Relaxed structures: amorphous Sb40Se54S6

A learned potential made each cell by melting and quenching, and DFT then relaxed it at 0 K.

A cell of the glass, with its volume free (6 S, 40 Sb and 54 Se atoms), relaxed in r2SCAN+rVV10:
100
Lattice="14.356 0 0 0 14.356 0 0 0 14.356" pbc="T T T"
Sb 5.365 4.159 0.248
Sb 6.013 8.126 0.174
Se 6.315 13.122 0.198
S 14.215 9.6 0.358
Sb 12.753 0.08 0.723
Sb 8.508 2.155 0.724
Sb 2.146 7.116 0.855
Sb 4.361 10.96 0.964
Se 2.666 12.939 0.954
Se 0.719 1.281 1.112
Se 8.461 7.862 1.059
Se 13.537 5.032 1.186
Sb 11.002 4.79 1.478
Sb 12.144 8.962 1.486
S 7.454 4.233 1.577
Se 4.359 2.041 1.732
Se 4.643 6.295 1.803
Sb 8.87 11.336 2.122
Sb 0.667 10.893 2.435
Se 11.492 11.349 2.401
Se 2.814 9.408 2.539
Sb 6.942 0.507 2.639
Se 10.945 2.448 2.734
Se 1.68 4.533 3.112
Se 5.575 11.414 3.254
Sb 14.352 2.232 3.53
Se 9.017 13.468 3.613
Se 10.952 6.247 3.658
Se 13.855 8.971 3.832
Sb 4.021 13.502 3.873
Se 8.609 9.491 4.032
Se 13.294 14.05 4.166
Sb 5.726 7.881 4.429
Se 7.198 2.336 4.513
Se 2.094 1.481 4.904
Sb 3.384 4.478 5.022
Sb 13.281 6.093 4.955
Se 2.195 11.903 4.982
Sb 10.288 3.433 5.145
S 3.473 7.007 5.129
Se 7.048 5.805 5.254
Sb 11.785 9.869 5.505
Sb 7.661 11.092 5.835
Se 12.773 3.754 6.045
Sb 0.69 13.818 5.993
Se 5.043 13.564 6.274
Se 10.532 1.113 6.363
Sb 7.097 0.807 6.595
Se 5.958 9.25 6.695
Se 12.032 7.545 6.788
Se 1.584 4.898 6.944
S 1.644 8.879 7.01
Sb 8.298 7.14 7.112
Se 13.267 11.292 7.16
Se 9.595 10.381 7.473
S 5.868 2.665 7.643
Se 9.678 4.949 7.902
Sb 2.925 6.975 7.916
Se 2.56 1.047 8.513
Sb 14.197 9.314 8.587
Sb 9.554 12.949 8.574
Sb 11.259 2.151 8.68
Sb 3.391 11.493 9.127
Se 12.882 0.23 9.186
Se 7.001 12.459 9.162
Se 6.886 6.745 9.275
Sb 4.796 1.793 9.697
Sb 1.542 3.828 9.756
Sb 8.015 4.42 9.849
Se 4.251 4.336 9.888
Sb 7.209 9.911 9.918
Se 1.224 6.541 10.035
Se 9.249 1.089 10.07
Se 4.626 9.457 10.14
Se 1.148 10.884 10.249
S 10.627 8.468 10.255
Sb 11.736 6.011 10.415
Se 10.583 11.864 10.677
Sb 1.544 14.3 10.735
Se 13.294 3.665 10.962
Se 3.774 12.973 11.276
Sb 12.464 9.329 11.638
Sb 11.516 14.145 11.606
Se 9.766 4.88 11.733
Sb 3.638 6.63 11.703
Se 2.267 2.064 12.042
Sb 7.717 13.864 12.388
Se 12.839 6.937 12.6
Se 7.369 10.099 12.58
Se 6.272 6.334 12.698
Sb 9.183 8.159 12.836
Se 6.853 2.009 12.912
Se 13.557 13.075 12.997
Se 3.003 8.653 13.296
Se 2.505 5.018 13.423
Sb 14.17 3.312 13.508
Se 10.845 10.077 13.575
Se 11.811 2.144 13.652
Se 9.747 13.712 13.915
Sb 4.288 0.436 14.047

A cell of the glass, with its volume free (6 S, 40 Sb and 54 Se atoms), relaxed in r2SCAN+rVV10:
100
Lattice="14.5342 0 0 0 14.5342 0 0 0 14.5342" pbc="T T T"
Se 9.364 4.128 0.031
Se 11.334 13.028 0.602
Se 6.211 5.855 0.68
Sb 6.705 8.418 0.775
Se 4.105 8.919 0.752
Se 12.682 2.36 0.858
Sb 11.825 8.295 0.906
Se 3.846 3.204 1
Se 7.659 11.751 1.023
Sb 3.663 5.898 1.152
Se 8.935 0.792 1.356
Sb 3.673 13.036 1.669
Sb 11.233 4.593 1.781
Se 14.456 14.001 1.789
Sb 7.825 3.097 1.88
Sb 14.136 11.097 1.889
Sb 10.035 11.323 2.08
Se 0.032 5.22 2.349
Se 9.963 7.205 2.427
Sb 12.044 0.316 2.474
Sb 1.106 2.818 2.744
Sb 7.418 13.683 2.765
Se 2.083 11.294 2.854
Se 13.995 8.599 3.187
Se 3.226 0.424 3.324
Se 7.012 8.664 3.386
Se 9.4 3.773 3.804
Sb 1.56 6.376 4.115
Se 12.952 11.986 4.229
Se 9.345 12.67 4.171
Sb 0.876 13.928 4.239
Sb 4.405 8.991 4.438
Se 2.618 3.99 4.491
Sb 6.81 6.161 4.467
Se 14.042 1.664 4.586
Sb 10.813 6.757 4.948
Se 5.764 3.137 5.321
S 5.573 10.986 5.292
Sb 8.001 1.693 5.512
Sb 13.55 9.755 5.483
S 4.952 7.023 5.865
Se 11.011 9.164 5.857
Sb 3.477 12.033 6.04
Se 0.078 6.479 6.236
Se 8.547 6.825 6.249
Se 2.331 9.705 6.203
Se 10.664 0.132 6.577
Se 11.978 3.998 6.581
Se 6.561 14.228 6.571
Se 2.823 1.017 6.696
Sb 0.068 3.912 6.993
Se 0.468 12.813 7.641
Sb 4.794 2.493 7.656
Se 8.509 2.973 7.707
S 3.241 4.43 7.703
Se 8.455 11.412 8.112
Sb 10.99 2.195 8.165
Sb 8.553 14.069 8.241
Se 3.904 12.147 8.677
Sb 12.285 7.932 8.816
S 13.13 10.179 8.767
Sb 1.962 0.007 8.896
Se 14.062 1.359 8.92
Sb 1.566 10.797 8.915
Se 0.042 5.092 9.371
Se 3.318 7.731 9.459
Sb 5.883 7.517 9.563
Se 9.842 8.4 9.787
Sb 10.369 10.99 10.011
Se 5.929 4.98 10.111
Sb 3.26 5.119 10.05
Sb 6.554 11.189 10.34
Se 6.465 13.814 10.43
Se 10.566 14.285 10.767
Sb 14.388 2.988 10.9
Sb 13.243 13.087 10.946
Se 13.063 7.315 11.336
Se 1.287 12.138 11.312
Se 7.957 2.162 11.457
Se 3.734 2.34 11.606
S 12.046 3.415 11.58
Sb 14.515 9.677 11.996
Se 8.595 11.16 11.967
Se 6.172 8.216 12.101
Sb 10.733 6.611 12.265
Sb 8.337 14.14 12.301
Sb 3.918 13.756 12.438
Se 12.375 11.105 12.483
Sb 3.796 9.143 12.692
Se 13.793 0.26 12.842
Se 5.175 11.435 12.867
Sb 11.463 1.451 12.988
Sb 6.002 2.708 13.021
Se 2.563 5.879 13.294
Sb 2.183 3.302 13.567
Se 9.92 8.616 13.653
Se 5.777 0.258 14.044
Se 12.509 5.991 14.252
Se 0.753 9.229 14.344
S 2.27 13.624 14.287

A cell of the glass, with its volume free (6 S, 40 Sb and 54 Se atoms), relaxed in r2SCAN+rVV10:
100
Lattice="14.5148 0 0 0 14.5148 0 0 0 14.5148" pbc="T T T"
Se 2.61 0.726 0.065
Sb 2.315 10.649 0.303
Sb 3.691 3.041 0.57
Se 13.469 9.391 0.75
Se 12.597 4.729 0.761
Se 0.064 12.896 0.913
Se 7.384 4.814 1.07
Se 4.293 6.455 1.328
Sb 1.697 6.889 1.326
Sb 7.514 7.391 1.366
Sb 14.408 3.024 1.526
Se 10.167 7.386 1.579
Se 3.518 12.316 2.337
S 7.263 12.586 2.332
Sb 1.762 14.293 2.335
Sb 5.501 14.3 2.339
Se 10.896 11.607 2.398
Se 11.865 1.637 2.706
Sb 10.98 4.146 2.724
Sb 13.452 11.289 2.711
Sb 9.163 14.17 2.738
Se 1.929 9.228 2.824
Se 7.535 1.853 2.894
Se 3.277 2.882 3.164
Sb 4.307 8.658 3.688
Sb 4.973 4.882 3.785
Sb 0.406 4.378 4.098
Se 7.404 6.674 4.239
Se 12.447 4.995 4.697
Sb 10.01 7.627 4.703
Se 3.261 6.55 4.832
Se 8.601 9.796 4.757
Se 13.317 13.261 4.917
S 5.087 14.192 4.854
Se 0.508 1.965 5.113
Se 12.361 9.28 5.106
Sb 10.726 11.434 5.118
Sb 12.523 1.174 5.232
Sb 6.161 11.957 5.274
Se 9.157 13.956 5.426
Sb 7.245 1.499 5.531
Se 9.311 3.266 5.944
Se 4.169 10.219 5.852
Se 5.353 3.7 6.189
Sb 1.395 10.977 6.557
S 2.024 13.36 6.619
Sb 7.386 5.401 6.731
Se 0.443 7.85 6.769
Se 9.819 6.968 7.3
Se 5.78 7.385 7.264
S 3.309 1.433 7.805
Sb 12.728 8.886 7.816
Se 6.287 12.05 7.861
Se 10.297 10.775 8
Se 13.566 11.464 7.968
Sb 1.015 5.774 8.242
Sb 8.333 8.99 8.184
Se 11.2 0.671 8.383
Sb 8.633 13.155 8.441
Sb 9.456 2.594 8.533
Se 7.299 1.111 8.626
Sb 0.948 1.689 8.596
Sb 3.278 13.353 8.723
Se 2.455 10.568 8.954
Se 13.185 5.436 9.297
Se 7.387 4.896 9.378
Sb 5.047 6.152 9.482
Sb 4.291 2.77 9.785
Se 1.194 14.143 10.232
Se 1.862 6.994 10.407
Sb 0.273 11.345 10.351
Se 1.786 3.292 10.456
Se 9.106 8.201 10.571
Se 5.227 8.462 10.612
Sb 12.405 1.269 10.825
Se 8.083 12.108 10.823
Se 13.171 9.071 10.872
Sb 10.176 10.517 11.04
Se 11.989 13.195 11.078
Se 4.441 0.85 11.49
Se 10.225 2.591 11.487
Sb 14.06 6.68 11.478
Sb 7.016 0.493 11.962
Se 5.003 4.825 12.242
Sb 4.925 11.578 12.249
Se 2.42 12.158 12.547
Sb 7.492 4.891 12.987
Sb 4.708 7.556 13.109
S 7.296 7.569 13.349
Se 1.756 8.119 13.522
Se 12.782 1.149 13.676
S 7.356 2.211 13.738
Se 9.769 10.442 13.69
Sb 11.947 13.169 13.713
Se 6.123 13.299 13.757
Sb 10.098 2.014 14.039
Sb 11.4 8.469 14.042
Se 9.472 14.011 14.013
Se 1.514 4.341 14.365
Se 4.974 10.057 14.426

A cell of the glass, with its volume free (6 S, 40 Sb and 54 Se atoms), relaxed in r2SCAN+rVV10:
100
Lattice="14.4622 0 0 0 14.4622 0 0 0 14.4622" pbc="T T T"
Se 1.577 3.865 0.317
Se 12.291 3.098 0.488
Sb 10.902 9.863 0.512
Se 4.206 7.219 0.679
S 7.645 9.212 0.678
Sb 4.341 13.292 0.768
Se 7.006 13.698 1.089
Se 3.353 1.162 1.272
Se 13.765 14.29 1.569
Se 8.982 2.583 1.669
Se 13.597 6.376 1.69
Sb 6.401 2.015 1.853
Se 5.038 10.449 2.302
Sb 6.168 8.111 2.441
Sb 14.325 11.938 2.504
Se 10.06 12.586 2.626
Sb 2.53 6.516 2.743
Se 1.281 8.816 2.82
Sb 12.463 4.189 2.861
Se 9.26 6.16 2.885
Se 11.795 9.088 2.918
Se 5.325 4.289 3.121
Se 2.221 12.653 3.349
Se 0.406 3.42 3.525
Sb 7.69 12.982 3.583
Se 11.717 1.239 3.68
Sb 3.128 10.323 4.092
Se 7.988 9.556 4.373
Se 8.002 0.978 4.474
Sb 14.189 1.108 4.497
Sb 8.179 4.387 4.494
Sb 10.994 11.034 4.508
Se 4.165 7.133 4.718
Se 3.962 0.811 4.801
Se 13.273 12.324 4.859
Sb 9.508 7.518 5.086
Sb 3.989 3.388 5.171
Se 10.505 4.103 5.916
S 7.59 6.257 6.055
Sb 10.945 1.541 6.153
Se 1.119 5.827 6.16
Sb 2.176 8.21 6.179
Se 5.23 11.725 6.169
Se 13.495 9.011 6.447
Se 8.838 12.545 6.611
Sb 6.626 0.294 6.776
Sb 7.412 10.474 6.825
Se 13.38 1.986 6.911
Sb 13.148 6.452 6.869
Sb 2.442 0.197 6.964
Se 5.956 3.034 6.954
Se 1.756 11.522 7.144
Se 2.064 2.693 7.859
Se 4.188 8.541 7.921
Sb 13.602 10.747 8.444
Sb 3.898 11.064 8.394
Sb 8.9 4.23 8.502
Se 3.975 5.433 8.461
Se 8.417 1.092 8.662
Se 4.345 14.382 8.68
Se 9.81 6.74 8.763
Sb 4.34 2.845 9.144
Se 13.74 6.254 9.364
Se 11.424 13.521 9.377
Sb 6.058 6.506 9.719
S 0.576 13.917 9.665
Se 10.927 3.379 9.932
Se 11.671 9.528 9.894
Sb 9.887 11.518 9.968
Sb 0.274 1.834 10.268
Se 0.76 10.094 10.398
Se 6.951 12.607 10.368
Sb 11.422 5.846 10.548
Sb 2.522 6.906 10.504
Se 7.202 4.396 10.684
Sb 7.043 0.789 10.895
S 1.488 4.729 11.13
Sb 13.236 13.168 11.239
Se 7.782 9.1 11.377
Se 2.521 1.49 11.647
S 4.645 6.705 11.734
Sb 3.316 12.551 11.726
Sb 13.53 8.75 11.927
Se 13.1 1.069 12.317
Se 4.268 10.152 12.354
Se 9.055 0.889 12.515
Se 9.977 11.868 12.561
Sb 3.14 3.853 12.691
Sb 7.358 11.391 12.683
S 5.009 13.874 12.929
Se 1.413 7.625 13.074
Sb 8.111 7.509 13.441
Sb 8.714 3.282 13.607
Se 1.517 12.639 13.618
Se 10.695 7.516 13.833
Se 6.154 3.148 13.947
Se 13.276 10.39 13.939
Sb 13.8 5.02 13.99
Sb 1.101 0.771 14.232
Sb 2.811 9.429 14.419

A cell of the glass, with its volume free (6 S, 40 Sb and 54 Se atoms), relaxed in r2SCAN+rVV10:
100
Lattice="14.448 0 0 0 14.448 0 0 0 14.448" pbc="T T T"
Se 1.303 8.942 0.244
Sb 9.943 4.168 0.297
Sb 4.823 11.971 0.288
Sb 8.216 14.273 0.717
Se 4.886 7.322 0.789
Sb 13.863 3.587 1.012
Se 9.478 10.479 0.995
Se 14.261 0.188 1.326
Sb 4.39 4.848 1.256
Sb 11.712 9.218 1.268
S 13.384 6.02 1.377
Sb 1.313 6.749 1.566
Sb 12.049 13.295 1.555
Se 6.23 10.356 1.746
Se 2.457 11.725 1.697
S 6.833 4.554 1.753
Se 5.4 14.245 2.048
Sb 7.489 6.999 2.173
Sb 2.555 14.246 2.181
Se 13.064 11.128 2.529
Se 11.976 2.955 2.65
Sb 4.352 9.366 3.206
Se 1.117 3.54 3.5
S 9.163 5.546 3.613
Se 11.121 14.434 3.769
Sb 13.779 1.527 4.01
Se 0.9 7.603 3.957
Se 8.125 1.687 4.127
Se 9.818 9.107 4.058
Se 8.035 12.452 4.155
Se 6.044 7.566 4.283
Sb 6.801 3.895 4.4
Se 4.518 2.521 4.483
Sb 5.949 0.325 4.594
Sb 13.876 5.376 4.596
Se 2.12 14.127 4.832
S 4.726 11.058 5.013
Sb 1.165 11.689 5.073
Sb 10.402 12.398 5.222
Sb 9.12 7.034 5.566
Sb 11.87 9.177 5.842
Sb 7.008 10.607 5.754
Se 12.865 2.817 6.228
S 11.505 6.759 6.271
Se 4.572 5.419 6.443
Se 13.54 12.547 6.433
S 0.637 5.62 6.745
Se 8.421 4.39 7.039
Se 2.327 10.852 7.279
Se 10.18 14.026 7.283
Sb 0.698 3.254 7.418
Sb 3.252 7.311 7.625
Se 10.035 9.83 7.691
Se 6.6 12.242 7.768
Sb 3.794 13.606 7.821
Se 5.078 1.522 8.191
Se 13.634 9.033 8.234
Sb 6.304 5.014 8.335
Se 5.173 8.925 8.399
Sb 0.172 11.6 8.64
Se 1.32 14.31 8.623
Sb 8.444 1.858 8.683
Sb 11.673 4.352 8.832
Sb 8.93 12.41 8.947
Sb 7.161 7.608 9.342
Se 2.979 5.635 9.589
Se 13.992 3.548 9.752
Sb 11.61 9.47 9.825
Se 10.705 2.221 9.98
Sb 0.577 6.485 10.175
Se 11.966 12.152 10.22
Se 4.245 12.989 10.345
Se 7.119 3.416 10.497
Se 11.16 6.299 10.522
Se 8.009 14.405 10.538
Se 2.725 2.403 10.637
Sb 5.36 1.06 10.732
Se 1.367 8.907 10.869
Sb 1.904 14.258 11.232
Se 8.537 9.815 11.355
Se 6.185 6.766 11.588
Se 13.918 0.675 11.699
Se 1.192 11.851 11.993
Sb 13.283 12.728 12.536
Se 0.787 5.554 12.608
Se 4.597 10.072 12.582
Sb 8.721 2.526 12.676
Sb 2.821 7.906 12.782
Sb 12.316 6.428 12.956
Sb 9.918 11.326 13.033
Sb 6.84 8.743 13.14
Sb 2.268 2.836 13.153
Se 4.473 4.188 13.217
Se 12.247 9.633 13.17
Se 12.107 3.74 13.283
Se 7.387 12.53 13.433
Se 3.231 0.31 13.5
Se 10.28 0.666 13.65
Se 6.749 1.706 14.14
Se 9.812 6.639 14.075

A cell of the glass, with its volume free (6 S, 40 Sb and 54 Se atoms), relaxed in r2SCAN+rVV10:
100
Lattice="14.5746 0 0 0 14.5746 0 0 0 14.5746" pbc="T T T"
Se 5.874 6.518 0.055
Sb 9.476 9.658 0.092
Sb 4.699 12.596 0.252
Se 9.469 12.217 0.388
Sb 6.635 2.019 0.726
Sb 5.296 8.913 0.939
Sb 12.523 11.266 1.073
Sb 4.15 4.931 1.399
Sb 0.042 3.855 1.462
Se 12.042 7.666 1.548
Se 0.436 10.445 1.458
Sb 11.564 0.292 1.634
Se 8.263 9.085 2.348
Sb 11.531 5.265 2.412
Se 4.919 13.98 2.463
Sb 0.679 0.432 2.642
Se 3.501 7.911 2.638
Se 1.962 2.793 2.783
Se 5.989 3.55 2.802
Sb 7.654 11.591 2.823
S 9.523 0.619 2.976
Se 12.68 13.012 3.045
Se 13.102 1.925 3.105
Sb 14.213 7.734 3.074
Se 9.161 5.863 3.22
Sb 8.537 3.514 4.156
Sb 4.081 12.196 4.251
Se 13.052 5.774 4.466
Sb 5.304 7.302 4.474
S 6.024 10.657 4.534
Se 9.69 11.772 4.45
Se 13.733 9.661 4.736
S 1.186 14.322 4.926
Se 3.937 5.11 5.054
Sb 10.473 0.472 5.281
Se 10.85 3.106 5.573
Se 8.635 8.271 5.85
Sb 2.206 6.85 5.897
Se 4.804 14.036 5.873
Se 7.233 4.41 6.256
Sb 11.954 8.466 6.262
Se 8.167 0.536 6.44
Sb 14.221 0.963 6.419
Se 0.998 3.178 6.372
Se 4.127 8.484 6.461
Sb 8.681 10.755 6.609
Se 2.003 11.685 6.961
Se 11.288 10.817 7.274
Sb 14.109 5.118 7.527
Sb 9.029 3.432 7.925
S 10.223 5.7 8.052
Sb 8.069 6.981 8.083
Sb 3.845 13.108 8.105
Se 1.899 5.983 8.321
Se 13.459 8.026 8.398
Se 5.615 11.157 8.36
Se 4.494 2.175 8.526
Sb 9.093 13.612 8.496
Se 0.832 0.222 8.626
Sb 5.061 4.735 8.733
Se 11.027 0.726 8.917
Sb 1.459 10.22 9.086
Sb 1.93 2.506 9.196
Se 13.219 3.79 9.552
Se 13.972 11.661 9.77
Se 7.33 4.3 9.926
Se 8.81 8.697 9.924
Sb 12.096 9.88 9.976
Se 7.233 14.43 10.06
Se 4.673 8.275 10.335
Sb 11.604 5.649 10.651
S 2.676 11.684 10.692
Sb 4.99 10.82 10.85
Se 10.483 12.122 10.931
Se 3.922 4.754 11.125
S 10.461 3.549 11.281
Se 0.988 7.675 11.313
Sb 11.709 14.365 11.301
Se 2.373 1.275 11.561
Sb 4.759 2.279 11.646
Sb 7.53 7.36 11.815
Sb 8.135 13.193 12.274
Sb 0.58 3.905 12.405
Sb 3.343 7.381 12.445
Se 12.491 9.4 12.715
Se 9.727 0.637 12.821
Se 12.976 5.407 13.077
Se 9.815 6.688 13.067
Se 7.297 9.644 13.137
Se 5.807 14.353 13.226
Se 7.28 3.716 13.4
Sb 9.805 4.116 13.589
Sb 14.215 7.727 13.569
Sb 0.882 11.373 13.584
Se 3.431 9.692 13.759
Se 13.327 12.992 13.888
Se 14.313 2.107 14.107
Se 1.762 5.273 14.336
Se 4.231 2.631 14.431
Se 2.304 13.429 14.36
